Relaxed structures: bilayer TiNbSe4

The layers stand free in vacuum.

One layer alone (1 Nb, 4 Se and 1 Ti atoms), relaxed in r2SCAN+rVV10:
6
Lattice="3.5097 0 0 0 6.0941 0 0 0 25.92" pbc="T T F"
Se 0 2.045 14.458
Se 1.755 5.149 14.492
Ti 0 0.048 16.062
Nb 1.755 3.095 16.062
Se 1.755 1.039 17.631
Se 0 4.143 17.666
